Relaxed crystal structures

UIrGa (P-62m), relaxed in r2SCAN:
{"group": "P-62m", "cell": {"a": 7.019, "c": 3.991}, "sites": [["U", "3f", 0.4216, 0, 0], ["Ir", "1a", 0, 0, 0], ["Ir", "2d", "1/3", "2/3", 0.5], ["Ga", "3g", 0.7604, 0, 0.5]]}

Hf3IrGa5 (P-62m), relaxed in r2SCAN:
{"group": "P-62m", "cell": {"a": 6.608, "c": 4.025}, "sites": [["Hf", "3f", 0.4115, 0, 0], ["Ir", "1a", 0, 0, 0], ["Ga", "2d", "1/3", "2/3", 0.5], ["Ga", "3g", 0.7526, 0, 0.5]]}

Lu3CoGa5 (P-62m), relaxed in r2SCAN:
{"group": "P-62m", "cell": {"a": 6.722, "c": 4.128}, "sites": [["Lu", "3f", 0.4045, 0, 0], ["Co", "1a", 0, 0, 0], ["Ga", "2d", "1/3", "2/3", 0.5], ["Ga", "3g", 0.7672, 0, 0.5]]}

Hf3PtGa5 (P-62m), relaxed in r2SCAN:
{"group": "P-62m", "cell": {"a": 6.622, "c": 4.027}, "sites": [["Hf", "3f", 0.4177, 0, 0], ["Pt", "1a", 0, 0, 0], ["Ga", "2d", "1/3", "2/3", 0.5], ["Ga", "3g", 0.7497, 0, 0.5]]}

Sc3PtGa3Ge2 (P-62m), relaxed in r2SCAN:
{"group": "P-62m", "cell": {"a": 6.694, "c": 4.045}, "sites": [["Sc", "3f", 0.4153, 0, 0], ["Pt", "1a", 0, 0, 0], ["Ge", "2d", "1/3", "2/3", 0.5], ["Ga", "3g", 0.7568, 0, 0.5]]}

Sc3IrGa3Si2 (P-62m), relaxed in r2SCAN:
{"group": "P-62m", "cell": {"a": 6.592, "c": 4.04}, "sites": [["Sc", "3f", 0.4159, 0, 0], ["Ir", "1a", 0, 0, 0], ["Si", "2d", "1/3", "2/3", 0.5], ["Ga", "3g", 0.7549, 0, 0.5]]}

Sc3IrGa3Ge2 (P-62m), relaxed in r2SCAN:
{"group": "P-62m", "cell": {"a": 6.673, "c": 4.049}, "sites": [["Sc", "3f", 0.4116, 0, 0], ["Ir", "1a", 0, 0, 0], ["Ge", "2d", "1/3", "2/3", 0.5], ["Ga", "3g", 0.7599, 0, 0.5]]}

Ti3IrGa5 (P-62m), relaxed in r2SCAN:
{"group": "P-62m", "cell": {"a": 6.472, "c": 3.897}, "sites": [["Ti", "3f", 0.4086, 0, 0], ["Ir", "1a", 0, 0, 0], ["Ga", "2d", "1/3", "2/3", 0.5], ["Ga", "3g", 0.7473, 0, 0.5]]}

Ti3OsGa5 (P-62m), relaxed in r2SCAN:
{"group": "P-62m", "cell": {"a": 6.466, "c": 3.924}, "sites": [["Ti", "3f", 0.4045, 0, 0], ["Os", "1a", 0, 0, 0], ["Ga", "2d", "1/3", "2/3", 0.5], ["Ga", "3g", 0.7486, 0, 0.5]]}

Ti3IrGa5H (P-6), no spin, relaxed in r2SCAN:
{"group": "P-6", "cell": {"a": 6.446, "c": 3.958}, "sites": [["Ti", "3j", 0.4178, 0.0016, 0], ["Ir", "1a", 0, 0, 0], ["Ga", "1d", "1/3", "2/3", 0.5], ["Ga", "1f", "2/3", "1/3", 0.5], ["Ga", "3k", 0.7511, 0.0009, 0.5], ["H", "1c", "1/3", "2/3", 0]]}

Ti3OsGa5H (P-6), no spin, relaxed in r2SCAN:
{"group": "P-6", "cell": {"a": 6.48, "c": 3.967}, "sites": [["Ti", "3j", 0.403, 0.0026, 0], ["Os", "1a", 0, 0, 0], ["Ga", "1d", "1/3", "2/3", 0.5], ["Ga", "1f", "2/3", "1/3", 0.5], ["Ga", "3k", 0.7505, 0.0007, 0.5], ["H", "1c", "1/3", "2/3", 0]]}

Sc3IrGa3Ge2 (Ima2), relaxed in r2SCAN:
{"group": "Ima2", "cell": {"a": 12.405, "b": 8.002, "c": 6.488}, "sites": [["Sc", "4b", 0.25, 0.3388, 0.25], ["Sc", "8c", 0.58, 0.3157, 0.2225], ["Ir", "4b", 0.25, 0.8609, -0.0029], ["Ga", "8c", 0.5962, 0.9395, 0.0585], ["Ga", "4b", 0.25, 0.9309, 0.3793], ["Ge", "8c", 0.5858, 0.8686, 0.4527]]}

Sc3IrGa3Ge2 (Pm), relaxed in r2SCAN:
{"group": "Pm", "cell": {"a": 6.674, "b": 4.033, "c": 6.686, "beta": 119.98}, "sites": [["Sc", "1a", 0.4116, 0, 0], ["Sc", "1a", -0.0028, 0, 0.415], ["Sc", "1a", 0.5909, 0, 0.594], ["Ir", "1a", 0.0038, 0, 0.0075], ["Ge", "1b", 0.3303, 0.5, 0.6681], ["Ga", "1b", 0.6661, 0.5, 0.3338], ["Ga", "1b", 0.7559, 0.5, 0.0056], ["Ga", "1b", -0.0137, 0.5, 0.7526], ["Ge", "1b", 0.2476, 0.5, 0.2408]]}
